Relaxed crystal structures

MnAl3 (Cmcm), relaxed in r2SCAN:
{"group": "Cmcm", "cell": {"a": 7.507, "b": 6.413, "c": 4.854}, "sites": [["Mn", "4c", 0, 0.3386, 0.25], ["Al", "4a", 0, 0, 0], ["Al", "8g", 0.1836, 0.6667, 0.25]]}
